Relaxed point defects in Ca2Bi2Te5 (P-3m1)

Each is one defect in a periodic cell, named by the atoms that it adds and removes. Nearby atoms may have rearranged, and its site needn't be the most stable one. Unless it was free, the lattice is the bulk crystal's, which may come from another functional.

Te in place of one Ca atom (Bi14Ca13Te36, charge -1, atomic moments summing to 0.6 μB), relaxed in r2SCAN+rVV10:
63
Lattice="-8.8747 7.6857 0 -11.0934 -3.8429 0 -2.2187 3.8429 17.8684" pbc="T T T"
Te -4.456 -0.023 0.021
Te -11.117 3.783 0.016
Te -6.678 3.799 0.019
Te -15.591 3.862 0.009
Ca -13.371 2.535 1.832
Ca -17.82 2.555 1.844
Ca -6.785 -1.224 1.867
Te -10.023 -0.44 1.938
Ca -8.892 2.495 1.887
Ca -4.376 2.578 1.859
Ca -11.078 6.425 1.867
Te -15.569 1.29 3.744
Te -6.617 1.315 3.738
Te -13.346 5.132 3.719
Te -8.909 5.092 3.74
Te -2.191 1.303 3.775
Te -11.247 1.469 3.936
Te -17.656 4.988 3.893
Bi -4.361 0.065 5.682
Bi -13.364 0.015 5.825
Bi -8.859 0.011 5.842
Bi -15.56 3.862 5.848
Bi -6.678 3.87 5.791
Bi -8.914 7.688 5.793
Bi -11.155 3.895 5.897
Te -11.132 -1.285 7.461
Te -4.511 2.549 7.474
Te -8.902 2.561 7.492
Te -15.569 6.423 7.471
Te -6.706 6.392 7.497
Te -11.137 6.491 7.523
Te -13.312 2.539 7.562
Te -15.53 1.244 10.395
Te -11.099 1.247 10.397
Te -6.643 1.245 10.415
Te -17.743 5.099 10.376
Te -13.274 5.129 10.388
Te -8.865 5.062 10.394
Te -11.089 8.945 10.404
Bi -15.507 3.82 12.036
Bi -13.335 -0.028 12.08
Bi -11.097 3.801 12.085
Bi -6.665 3.787 12.096
Bi -17.759 7.648 12.063
Bi -8.873 7.628 12.051
Bi -13.298 7.661 12.108
Te -13.356 2.527 14.088
Te -8.896 2.53 14.134
Te -19.994 6.293 14.087
Te -15.587 6.414 14.115
Te -11.101 6.379 14.129
Te -6.584 6.422 14.083
Te -4.469 2.543 14.156
Ca -11.17 1.085 15.909
Ca -8.701 5.208 15.909
Ca -17.77 5.112 16.037
Ca -13.433 5.109 15.956
Ca -15.557 8.948 16.042
Ca -11.126 8.927 16.042
Ca -4.411 5.119 16.078
Te -10.987 3.788 17.308
Te -15.582 3.856 17.828
Te -11.108 11.477 17.841

Ca in place of one Te atom (Bi14Ca15Te34, charge +2), loosely relaxed in r2SCAN+rVV10:
63
Lattice="-8.8747 7.6857 0 -11.0934 -3.8429 0 -2.2187 3.8429 17.8684" pbc="T T T"
Ca -11.099 -1.277 1.822
Ca -6.64 -1.279 1.836
Ca -8.88 2.545 1.812
Ca -17.728 2.574 1.829
Ca -13.322 2.576 1.84
Ca -4.452 2.579 1.826
Ca -11.107 6.411 1.836
Te -15.511 1.262 3.739
Te -11.101 1.296 3.695
Te -6.687 1.289 3.723
Te -2.234 1.29 3.683
Te -17.733 5.127 3.697
Te -13.31 5.122 3.726
Te -8.839 5.147 3.758
Bi -8.917 7.582 5.598
Bi -8.993 -0.012 5.722
Bi -13.172 -0.083 5.773
Bi -4.458 -0.01 5.757
Bi -15.564 3.839 5.759
Bi -11.134 3.803 5.799
Bi -6.603 3.802 5.799
Te -13.328 2.497 7.427
Te -8.907 2.507 7.431
Te -4.362 2.565 7.434
Te -15.618 6.416 7.41
Te -11.098 6.421 7.411
Te -6.723 6.421 7.415
Ca -11.061 -1.214 8.616
Te -15.508 1.262 10.397
Te -11.088 1.3 10.437
Te -6.67 1.295 10.401
Te -13.301 5.143 10.402
Te -17.736 5.158 10.416
Te -8.849 5.16 10.399
Te -11.055 8.979 10.411
Bi -13.331 -0.024 12.124
Bi -15.405 3.73 12.131
Bi -6.663 3.849 12.089
Bi -11.066 4.027 12.135
Bi -17.766 7.729 12.128
Bi -13.471 7.653 12.141
Bi -8.827 7.698 12.116
Te -13.34 2.59 14.119
Te -8.896 2.576 14.132
Te -4.447 2.568 14.129
Te -19.978 6.418 14.146
Te -15.522 6.419 14.12
Te -11.099 6.405 14.119
Te -6.656 6.422 14.13
Ca -11.082 1.279 16.03
Ca -17.769 5.121 16.026
Ca -13.317 5.137 16.036
Ca -8.87 5.122 16.015
Ca -4.455 5.132 16.026
Ca -15.534 8.984 16.019
Ca -11.107 8.994 16.027
Te -15.54 3.861 17.85
Te -17.742 7.688 17.848
Te -13.315 0.009 17.856
Te -11.094 3.842 17.851
Te -6.66 3.851 17.86
Te -13.308 7.696 17.859
Te -8.896 7.693 17.853

Ca in place of one Te atom (Bi14Ca15Te34, charge +4), loosely relaxed in r2SCAN+rVV10:
63
Lattice="-8.8747 7.6857 0 -11.0934 -3.8429 0 -2.2187 3.8429 17.8684" pbc="T T T"
Te -6.669 3.842 0.019
Ca -8.906 2.491 1.745
Ca -17.794 2.618 1.74
Ca -4.361 2.568 1.737
Ca -11.096 -1.275 1.81
Ca -6.637 -1.312 1.811
Ca -13.279 2.584 1.808
Ca -11.127 6.418 1.81
Te -15.552 1.256 3.72
Te -11.089 1.281 3.724
Te -6.628 1.327 3.711
Te -2.219 1.272 3.717
Te -17.729 5.11 3.726
Te -8.838 5.096 3.728
Te -13.299 5.113 3.752
Bi -8.597 0.137 5.529
Bi -13.605 0.163 5.585
Bi -8.883 7.371 5.564
Bi -11.166 3.742 5.792
Bi -15.57 3.946 5.779
Bi -13.187 7.651 5.764
Bi -6.668 3.839 5.92
Te -11.059 6.366 7.446
Te -15.535 6.454 7.429
Te -13.371 2.522 7.46
Te -8.906 2.501 7.465
Te -4.413 2.566 7.474
Te -6.698 6.427 7.47
Ca -11.105 -1.239 8.87
Te -15.511 1.259 10.406
Te -6.679 1.289 10.407
Te -13.304 5.144 10.411
Te -17.721 5.152 10.421
Te -8.852 5.156 10.405
Te -11.101 8.954 10.439
Te -11.098 1.328 10.461
Bi -15.385 3.714 12.146
Bi -6.668 3.847 12.09
Bi -8.823 7.682 12.131
Bi -13.362 -0.03 12.157
Bi -11.066 4.058 12.159
Bi -13.511 7.638 12.172
Bi -17.762 7.74 12.155
Te -13.336 2.585 14.113
Te -8.897 2.578 14.127
Te -4.457 2.562 14.129
Te -19.98 6.406 14.135
Te -15.539 6.406 14.126
Te -11.097 6.422 14.12
Te -6.666 6.422 14.119
Ca -11.078 1.26 16.003
Ca -17.78 5.11 16.021
Ca -13.3 5.14 16.01
Ca -8.874 5.122 16.005
Ca -4.471 5.134 15.992
Ca -15.542 8.976 16.007
Ca -11.101 8.997 16.02
Te -13.344 0.027 17.843
Te -11.09 3.805 17.844
Te -15.508 3.869 17.837
Te -6.67 3.844 17.853
Te -17.741 7.669 17.859
Te -13.301 7.702 17.85

Ca in place of one Te atom (Bi14Ca15Te34, charge -2), relaxed in r2SCAN+rVV10:
63
Lattice="-8.8747 7.6857 0 -11.0934 -3.8429 0 -2.2187 3.8429 17.8684" pbc="T T T"
Ca -11.1 -1.28 1.897
Ca -6.66 -1.271 1.873
Ca -13.325 2.548 1.906
Ca -8.853 2.536 1.894
Ca -17.788 2.558 1.9
Ca -4.385 2.593 1.924
Ca -11.065 6.42 1.913
Te -11.09 1.278 3.642
Te -6.577 1.281 3.636
Te -17.743 5.128 3.634
Te -8.887 5.059 3.642
Te -15.576 1.338 3.659
Te -2.179 1.279 3.697
Te -13.314 5.137 3.681
Bi -4.448 0.065 5.714
Bi -15.585 3.835 5.721
Bi -11.058 3.847 5.696
Bi -6.655 3.821 5.663
Bi -9.127 -0.13 5.928
Bi -8.869 7.936 6.08
Bi -13.06 -0.087 6.154
Te -8.899 2.53 7.39
Te -13.332 2.615 7.426
Te -4.48 2.581 7.419
Te -15.607 6.429 7.399
Te -11.129 6.397 7.408
Te -6.673 6.374 7.432
Ca -11.044 -1.288 8.415
Te -15.506 1.265 10.368
Te -11.094 1.274 10.385
Te -6.668 1.288 10.369
Te -17.728 5.128 10.403
Te -13.303 5.144 10.36
Te -8.859 5.141 10.364
Te -11.085 8.966 10.382
Bi -13.329 -0.027 12.081
Bi -15.424 3.752 12.094
Bi -6.668 3.842 12.068
Bi -11.078 3.968 12.082
Bi -17.769 7.704 12.09
Bi -13.437 7.653 12.108
Bi -8.856 7.689 12.086
Te -13.334 2.576 14.124
Te -8.893 2.568 14.127
Te -4.453 2.555 14.129
Te -19.985 6.412 14.14
Te -15.535 6.411 14.127
Te -11.101 6.394 14.123
Te -6.661 6.414 14.128
Ca -11.086 1.278 16.037
Ca -17.767 5.116 16.043
Ca -13.315 5.135 16.046
Ca -8.865 5.117 16.041
Ca -4.455 5.124 16.032
Ca -15.537 8.975 16.047
Ca -11.105 8.969 16.049
Te -13.32 0.01 17.81
Te -11.097 3.834 17.811
Te -15.528 3.853 17.817
Te -6.644 3.85 17.845
Te -17.757 7.682 17.829
Te -13.319 7.689 17.841
Te -8.874 7.68 17.82

Ca in place of one Te atom (Bi14Ca15Te34, charge -4), loosely relaxed in r2SCAN+rVV10:
63
Lattice="-8.8747 7.6857 0 -11.0934 -3.8429 0 -2.2187 3.8429 17.8684" pbc="T T T"
Te -11.084 -3.7 0.014
Te -4.415 0.115 0.026
Te -8.783 0.037 0.068
Te -13.226 0.1 0.098
Te -15.558 3.954 0.086
Te -11.109 3.965 0.098
Ca -17.762 2.565 1.837
Ca -8.839 2.649 1.816
Ca -4.431 2.656 1.808
Ca -11.039 -1.212 1.883
Ca -6.597 -1.192 1.885
Ca -13.303 2.642 1.897
Ca -11.084 6.509 1.871
Te -17.699 5.048 3.641
Te -15.509 1.288 3.688
Te -11.055 1.344 3.673
Te -6.638 1.372 3.657
Te -2.2 1.35 3.679
Te -13.281 5.195 3.718
Te -8.866 5.153 3.704
Bi -8.868 -0.103 5.656
Bi -11.104 3.817 5.736
Bi -13.365 -0.024 5.837
Bi -4.458 0.067 5.813
Bi -15.523 3.879 5.815
Bi -6.599 3.854 5.784
Bi -8.87 7.702 5.763
Te -8.896 2.367 7.278
Te -11.094 -1.287 7.442
Te -11.148 6.457 7.428
Te -13.302 2.56 7.492
Te -15.554 6.431 7.477
Te -6.67 6.454 7.478
Te -4.508 2.556 7.608
Te -9.037 4.637 9.512
Te -6.538 1.138 9.971
Te -15.683 1.431 10.361
Te -13.355 5.211 10.408
Te -17.655 5.248 10.605
Te -11.138 9.126 10.598
Te -11.024 0.633 10.811
Bi -6.851 3.888 11.63
Bi -11.024 3.789 11.666
Bi -13.432 7.849 11.887
Bi -9.012 6.029 12.033
Bi -15.59 3.835 12.089
Bi -13.242 -0.123 12.726
Bi -17.699 7.534 12.69
Ca -8.838 9.023 12.723
Te -13.211 2.701 14.248
Te -4.761 2.801 14.184
Te -8.901 2.649 14.299
Te -15.286 6.418 14.413
Te -11.086 6.794 14.411
Te -6.674 6.816 14.352
Ca -11.069 1.333 15.928
Ca -8.865 5.268 15.97
Ca -4.459 5.338 15.961
Ca -11.344 9.266 16.002
Ca -13.133 5.21 16.105
Ca -17.558 5.341 16.131
Ca -15.578 9.044 16.052
Te -8.882 7.861 17.811

Ca in place of one Te atom (Bi14Ca15Te34, charge +1, atomic moments summing to 0.7 μB), relaxed in r2SCAN+rVV10:
63
Lattice="-8.8747 7.6857 0 -11.0934 -3.8429 0 -2.2187 3.8429 17.8684" pbc="T T T"
Te -11.093 3.852 0.004
Ca -11.093 -1.253 1.848
Ca -6.633 -1.265 1.847
Ca -8.868 2.531 1.837
Ca -17.733 2.584 1.843
Ca -11.113 6.432 1.847
Ca -13.323 2.557 1.888
Ca -4.445 2.604 1.856
Te -15.572 1.304 3.704
Te -11.076 1.294 3.716
Te -6.63 1.307 3.673
Te -2.211 1.311 3.689
Te -17.728 5.141 3.694
Te -13.304 5.126 3.712
Te -8.883 5.154 3.724
Bi -8.895 7.561 5.571
Bi -4.481 -0.013 5.724
Bi -15.556 3.792 5.725
Bi -6.615 3.75 5.727
Bi -11.126 3.758 5.793
Bi -13.161 -0.153 5.924
Bi -9.038 -0.138 5.886
Te -13.333 2.495 7.446
Te -8.907 2.491 7.436
Te -4.44 2.54 7.429
Te -15.568 6.384 7.42
Te -11.093 6.427 7.381
Te -6.717 6.391 7.372
Ca -11.072 -1.191 8.541
Te -15.511 1.267 10.391
Te -11.086 1.308 10.44
Te -6.671 1.3 10.394
Te -17.736 5.165 10.398
Te -13.292 5.151 10.388
Te -8.848 5.164 10.389
Te -11.061 8.989 10.4
Bi -13.328 -0.018 12.117
Bi -15.414 3.749 12.115
Bi -6.666 3.852 12.09
Bi -11.066 4.026 12.131
Bi -17.764 7.724 12.122
Bi -13.456 7.664 12.128
Bi -8.83 7.707 12.098
Te -13.342 2.6 14.114
Te -8.896 2.582 14.136
Te -4.444 2.574 14.132
Te -19.98 6.421 14.15
Te -15.517 6.431 14.116
Te -11.099 6.415 14.119
Te -6.656 6.433 14.128
Ca -11.083 1.283 16.035
Ca -17.764 5.133 16.035
Ca -13.317 5.146 16.041
Ca -8.869 5.134 16.02
Ca -4.451 5.144 16.029
Ca -15.529 8.99 16.031
Ca -11.11 8.999 16.044
Te -11.092 3.847 17.842
Te -15.535 3.869 17.847
Te -17.737 7.7 17.847
Te -8.895 7.702 17.844
Te -13.318 0.026 17.856
Te -6.656 3.868 17.852

Ca in place of one Te atom (Bi14Ca15Te34, charge -1, atomic moments summing to 0.6 μB), relaxed in r2SCAN+rVV10:
63
Lattice="-8.8747 7.6857 0 -11.0934 -3.8429 0 -2.2187 3.8429 17.8684" pbc="T T T"
Ca -11.11 -1.293 1.883
Ca -6.666 -1.28 1.877
Ca -8.859 2.52 1.887
Ca -17.793 2.555 1.89
Ca -13.336 2.556 1.89
Ca -4.404 2.585 1.916
Ca -11.069 6.409 1.908
Te -15.579 1.336 3.662
Te -11.119 1.269 3.675
Te -6.594 1.267 3.654
Te -2.19 1.273 3.699
Te -8.88 5.027 3.656
Te -17.764 5.127 3.667
Te -13.319 5.129 3.698
Bi -4.433 0.072 5.714
Bi -6.631 3.839 5.668
Bi -15.583 3.851 5.727
Bi -11.05 3.888 5.709
Bi -9.122 -0.064 5.886
Bi -13.061 -0.002 6.023
Bi -8.846 7.88 6.034
Te -13.331 2.63 7.418
Te -8.886 2.556 7.384
Te -4.416 2.599 7.409
Te -15.613 6.44 7.391
Te -11.111 6.423 7.418
Te -6.663 6.37 7.429
Ca -11.067 -1.313 8.406
Te -15.505 1.259 10.377
Te -11.088 1.264 10.384
Te -6.663 1.289 10.373
Te -17.73 5.135 10.402
Te -13.305 5.14 10.378
Te -8.854 5.141 10.375
Te -11.077 8.963 10.4
Bi -13.325 -0.03 12.092
Bi -15.425 3.742 12.107
Bi -6.662 3.84 12.075
Bi -11.075 3.969 12.09
Bi -17.765 7.709 12.091
Bi -13.446 7.652 12.121
Bi -8.842 7.689 12.092
Te -13.344 2.578 14.116
Te -8.897 2.564 14.125
Te -4.449 2.554 14.128
Te -19.98 6.405 14.137
Te -15.53 6.413 14.121
Te -11.099 6.381 14.11
Te -6.661 6.413 14.13
Ca -11.088 1.271 16.034
Ca -17.772 5.114 16.045
Ca -13.318 5.132 16.046
Ca -8.868 5.109 16.042
Ca -4.461 5.12 16.036
Ca -15.537 8.975 16.045
Ca -11.106 8.963 16.045
Te -11.106 3.824 17.827
Te -2.231 3.845 17.817
Te -15.534 3.851 17.83
Te -17.761 7.683 17.84
Te -8.883 7.673 17.831
Te -6.65 3.843 17.858
Te -13.32 7.68 17.852

Ca in place of one Te atom (Bi14Ca15Te34, charge -3, atomic moments summing to 0.6 μB), loosely relaxed in r2SCAN+rVV10:
63
Lattice="-8.8747 7.6857 0 -11.0934 -3.8429 0 -2.2187 3.8429 17.8684" pbc="T T T"
Te -11.09 -3.689 0.028
Te -8.821 0.068 0.049
Te -4.418 0.116 0.017
Te -13.213 0.096 0.113
Te -15.573 3.967 0.072
Te -11.136 3.959 0.099
Ca -17.767 2.568 1.839
Ca -8.859 2.647 1.825
Ca -4.433 2.649 1.824
Ca -11.037 -1.213 1.906
Ca -6.618 -1.184 1.867
Ca -13.323 2.648 1.906
Ca -11.099 6.51 1.876
Te -17.698 5.045 3.646
Te -15.521 1.293 3.718
Te -11.086 1.338 3.701
Te -6.647 1.356 3.667
Te -2.214 1.352 3.708
Te -8.882 5.15 3.7
Te -13.3 5.199 3.723
Bi -8.87 -0.112 5.645
Bi -13.326 0.003 5.823
Bi -4.448 0.055 5.806
Bi -11.106 3.842 5.753
Bi -15.524 3.874 5.817
Bi -6.63 3.859 5.767
Bi -8.864 7.694 5.767
Te -8.899 2.351 7.275
Te -11.085 -1.305 7.435
Te -15.562 6.421 7.447
Te -13.302 2.576 7.501
Te -4.479 2.592 7.533
Te -6.673 6.439 7.478
Te -11.131 6.457 7.45
Te -8.962 4.586 9.539
Te -6.544 1.068 10.244
Te -15.642 1.445 10.384
Te -13.332 5.232 10.429
Te -17.7 5.178 10.527
Te -11.089 0.735 10.603
Te -11.113 9.104 10.611
Bi -11.025 3.8 11.685
Bi -6.812 3.918 11.686
Bi -9.022 6.005 12.035
Bi -15.588 3.86 12.089
Bi -13.314 7.794 12.051
Bi -17.725 7.619 12.358
Bi -13.158 -0.119 12.666
Ca -8.804 8.936 12.737
Te -13.228 2.717 14.22
Te -4.677 2.792 14.191
Te -8.908 2.601 14.255
Te -15.414 6.465 14.346
Te -11.073 6.799 14.44
Te -6.659 6.832 14.365
Ca -11.099 1.4 15.967
Ca -8.856 5.24 15.956
Ca -4.45 5.336 15.966
Ca -15.58 9.058 16.031
Ca -13.196 5.247 16.056
Ca -11.324 9.245 16.071
Ca -17.55 5.301 16.216
Te -8.885 7.84 17.83

Bi in place of one Ca atom (Bi33Ca31Te80, charge +1), relaxed in r2SCAN+rVV10:
144
Lattice="17.7494 0 0 8.8747 15.3714 0 0 0 17.8684" pbc="T T T"
Te 4.434 0.002 0.002
Te 17.749 0.023 0.019
Te 15.552 3.83 0.017
Te 19.946 3.83 0.02
Te 17.75 7.68 0
Ca 4.462 2.569 1.838
Ca 8.875 2.561 1.844
Ca 13.287 2.568 1.835
Ca 6.659 6.407 1.845
Ca 11.09 6.407 1.845
Ca 15.514 6.422 1.837
Ca 19.987 6.422 1.837
Ca 8.873 10.245 1.845
Ca 13.312 10.248 1.844
Ca 22.185 10.248 1.844
Ca 17.749 10.252 1.842
Ca 11.099 14.067 1.839
Ca 15.535 14.089 1.842
Ca 19.963 14.089 1.841
Ca 24.397 14.066 1.836
Bi 17.747 2.562 1.99
Te 2.212 1.286 3.687
Te 6.655 1.279 3.713
Te 11.097 1.278 3.712
Te 15.538 1.285 3.685
Te 4.436 5.122 3.709
Te 8.875 5.122 3.71
Te 13.316 5.122 3.708
Te 17.753 5.115 3.687
Te 6.654 8.968 3.71
Te 11.094 8.968 3.711
Te 15.535 8.967 3.713
Te 19.964 8.965 3.712
Te 8.874 12.814 3.709
Te 13.314 12.813 3.713
Te 17.75 12.81 3.713
Te 22.186 12.813 3.712
Bi 8.873 0.019 5.742
Bi 15.516 11.524 5.744
Bi 19.982 11.521 5.741
Bi 2.235 3.854 5.799
Bi 6.663 3.854 5.76
Bi 11.087 3.855 5.759
Bi 15.515 3.855 5.797
Bi 4.449 7.689 5.76
Bi 8.873 7.687 5.765
Bi 13.3 7.689 5.76
Bi 17.749 7.727 5.803
Bi 6.66 11.519 5.76
Bi 11.087 11.52 5.76
Bi 8.875 15.355 5.798
Bi 13.344 15.355 5.803
Bi 22.154 15.354 5.802
Te 8.878 2.566 7.438
Te 6.659 6.406 7.443
Te 11.093 6.407 7.441
Te 8.876 10.246 7.442
Te 13.311 10.247 7.438
Te 22.191 10.246 7.439
Te 17.754 10.259 7.447
Te 15.541 14.089 7.448
Te 19.958 14.084 7.444
Te 4.448 2.566 7.453
Te 13.306 2.565 7.451
Te 17.75 2.562 7.455
Te 15.526 6.411 7.453
Te 19.977 6.412 7.453
Te 11.097 14.083 7.453
Te 24.404 14.083 7.452
Te 2.217 1.281 10.429
Te 6.652 1.281 10.429
Te 11.094 1.281 10.431
Te 15.53 1.28 10.43
Te 4.436 5.123 10.429
Te 8.875 5.119 10.426
Te 13.312 5.123 10.43
Te 17.749 5.122 10.43
Te 6.654 8.968 10.423
Te 11.095 8.968 10.422
Te 15.532 8.964 10.43
Te 19.966 8.963 10.43
Te 8.874 12.809 10.429
Te 13.31 12.811 10.429
Te 17.745 12.808 10.428
Te 22.185 12.811 10.43
Bi 8.874 0.002 12.105
Bi 13.314 -0.002 12.107
Bi 2.22 3.84 12.104
Bi 6.657 3.842 12.104
Bi 11.094 3.841 12.105
Bi 15.532 3.84 12.104
Bi 4.441 7.684 12.102
Bi 8.876 7.684 12.096
Bi 13.311 7.685 12.102
Bi 17.751 7.681 12.107
Bi 6.657 11.525 12.102
Bi 11.094 11.525 12.103
Bi 15.527 11.523 12.106
Bi 19.971 11.524 12.105
Bi 8.876 15.369 12.104
Bi 13.312 15.37 12.106
Te 6.658 6.406 14.149
Te 11.09 6.406 14.149
Te 8.874 10.244 14.148
Te 17.748 10.249 14.149
Te 22.185 10.247 14.15
Te 15.531 14.088 14.148
Te 19.965 14.089 14.148
Te 4.437 2.565 14.16
Te 8.873 2.56 14.151
Te 13.312 2.565 14.16
Te 17.75 2.562 14.162
Te 15.526 6.403 14.159
Te 19.973 6.403 14.159
Te 13.311 10.248 14.153
Te 11.09 14.088 14.159
Te 24.409 14.087 14.158
Ca 2.227 1.276 16.002
Ca 6.656 1.276 16.01
Ca 11.092 1.278 16.008
Ca 15.525 1.275 16
Ca 4.45 5.129 16.002
Ca 8.875 5.126 16.006
Ca 13.3 5.131 16.002
Ca 17.751 5.133 15.999
Ca 6.658 8.966 16.006
Ca 11.092 8.966 16.007
Ca 15.534 8.969 16.01
Ca 19.966 8.969 16.009
Ca 8.875 12.796 16.001
Ca 13.316 12.811 16.01
Ca 17.749 12.809 16.01
Ca 22.184 12.81 16.007
Te 8.875 0.001 17.861
Te 13.314 0.001 17.865
Te 6.657 3.846 17.859
Te 11.092 3.846 17.858
Te 4.44 7.685 17.858
Te 8.875 7.686 17.86
Te 13.31 7.685 17.859
Te 6.658 11.526 17.858
Te 11.091 11.527 17.859
Te 15.529 11.528 17.864
Te 19.969 11.528 17.861

Bi in place of one Te atom (Bi33Ca32Te79, charge -1), relaxed in r2SCAN+rVV10:
144
Lattice="17.7494 0 0 8.8747 15.3714 0 0 0 17.8684" pbc="T T T"
Te 0.001 0.001 -0.001
Te 4.43 0.003 0.015
Te 8.875 0.001 0.002
Te 13.322 0.001 0.015
Te 2.216 3.839 0.002
Te 6.658 3.839 0.002
Te 11.094 3.837 0.002
Te 15.537 3.836 0.002
Te 4.437 7.686 0.002
Te 13.315 7.685 0.002
Te 17.75 7.671 0.015
Te 6.655 11.526 0.003
Te 11.097 11.526 0.002
Te 15.528 11.524 0.003
Te 19.971 11.525 0.003
Ca 4.43 2.578 1.879
Ca 8.877 2.565 1.86
Ca 13.324 2.576 1.879
Ca 17.751 2.559 1.88
Ca 6.67 6.41 1.855
Ca 11.085 6.407 1.855
Ca 15.523 6.385 1.879
Ca 19.98 6.387 1.879
Ca 8.878 10.231 1.855
Ca 13.31 10.242 1.861
Ca 17.751 10.242 1.857
Ca 22.193 10.244 1.86
Ca 11.076 14.088 1.878
Ca 15.53 14.09 1.857
Ca 19.972 14.09 1.857
Ca 24.427 14.087 1.879
Te 2.221 1.281 3.725
Te 6.659 1.279 3.707
Te 11.098 1.278 3.708
Te 15.536 1.28 3.724
Te 8.879 5.123 3.708
Te 13.27 5.149 3.685
Te 17.754 5.121 3.727
Te 4.49 5.152 3.685
Te 6.661 8.966 3.708
Te 11.097 8.963 3.708
Te 15.538 8.965 3.708
Te 19.971 8.967 3.708
Te 8.878 12.752 3.683
Te 13.317 12.809 3.709
Te 17.753 12.808 3.699
Te 22.189 12.809 3.709
Bi 6.632 3.85 5.742
Bi 11.117 3.851 5.742
Bi 4.432 7.663 5.742
Bi 8.875 7.685 5.744
Bi 13.319 7.662 5.742
Bi 6.674 11.545 5.741
Bi 11.075 11.544 5.741
Bi 4.421 0.009 5.767
Bi 8.874 0.005 5.766
Bi 13.329 0.011 5.766
Bi 17.752 7.667 5.767
Bi 15.527 11.526 5.767
Bi 19.971 11.528 5.767
Bi 17.749 0.106 5.898
Bi 15.626 3.79 5.899
Bi 19.875 3.789 5.896
Te 8.875 2.564 7.423
Te 6.655 6.404 7.429
Te 11.095 6.402 7.43
Te 8.874 10.247 7.429
Te 13.309 10.245 7.423
Te 17.75 10.246 7.437
Te 22.188 10.247 7.422
Te 15.531 14.09 7.437
Te 19.968 14.091 7.435
Te 4.446 2.555 7.455
Te 13.3 2.556 7.454
Te 15.533 6.418 7.457
Te 19.968 6.416 7.454
Te 11.104 14.082 7.455
Te 24.393 14.083 7.454
Bi 17.748 2.56 7.769
Te 2.227 1.273 10.435
Te 6.662 1.275 10.438
Te 11.088 1.276 10.436
Te 15.521 1.273 10.435
Te 4.441 5.123 10.435
Te 8.876 5.121 10.433
Te 13.311 5.124 10.434
Te 17.751 5.13 10.436
Te 6.659 8.964 10.435
Te 11.094 8.964 10.434
Te 15.533 8.971 10.437
Te 19.97 8.97 10.437
Te 8.877 12.804 10.434
Te 13.32 12.802 10.438
Te 17.751 12.808 10.438
Te 22.182 12.803 10.436
Bi 2.223 3.84 12.113
Bi 6.661 3.839 12.113
Bi 11.091 3.839 12.113
Bi 15.527 3.841 12.112
Bi 4.44 7.685 12.113
Bi 8.876 7.681 12.114
Bi 13.312 7.686 12.113
Bi 17.75 7.698 12.117
Bi 6.655 11.523 12.113
Bi 11.096 11.522 12.114
Bi 15.534 11.525 12.117
Bi 19.968 11.525 12.116
Bi 8.874 15.364 12.113
Bi 13.326 15.359 12.117
Bi 17.751 15.367 12.116
Bi 22.173 15.359 12.117
Te 4.434 2.561 14.162
Te 8.873 2.557 14.165
Te 13.311 2.561 14.162
Te 17.746 2.559 14.161
Te 6.653 6.4 14.163
Te 11.092 6.4 14.163
Te 15.527 6.398 14.163
Te 19.966 6.398 14.163
Te 8.872 10.244 14.162
Te 13.312 10.245 14.166
Te 17.747 10.242 14.175
Te 22.182 10.245 14.165
Te 11.087 14.088 14.163
Te 15.527 14.09 14.175
Te 19.968 14.088 14.174
Te 24.406 14.087 14.163
Ca 2.219 1.279 16.028
Ca 6.65 1.283 16.033
Ca 11.099 1.281 16.033
Ca 15.53 1.278 16.028
Ca 4.438 5.122 16.031
Ca 8.875 5.115 16.025
Ca 13.311 5.121 16.032
Ca 17.749 5.121 16.028
Ca 6.652 8.965 16.025
Ca 11.098 8.966 16.025
Ca 15.53 8.956 16.034
Ca 19.968 8.956 16.034
Ca 8.874 12.803 16.031
Ca 13.305 12.81 16.033
Ca 17.749 12.806 16.032
Ca 22.193 12.809 16.033
Te 8.877 7.683 17.847
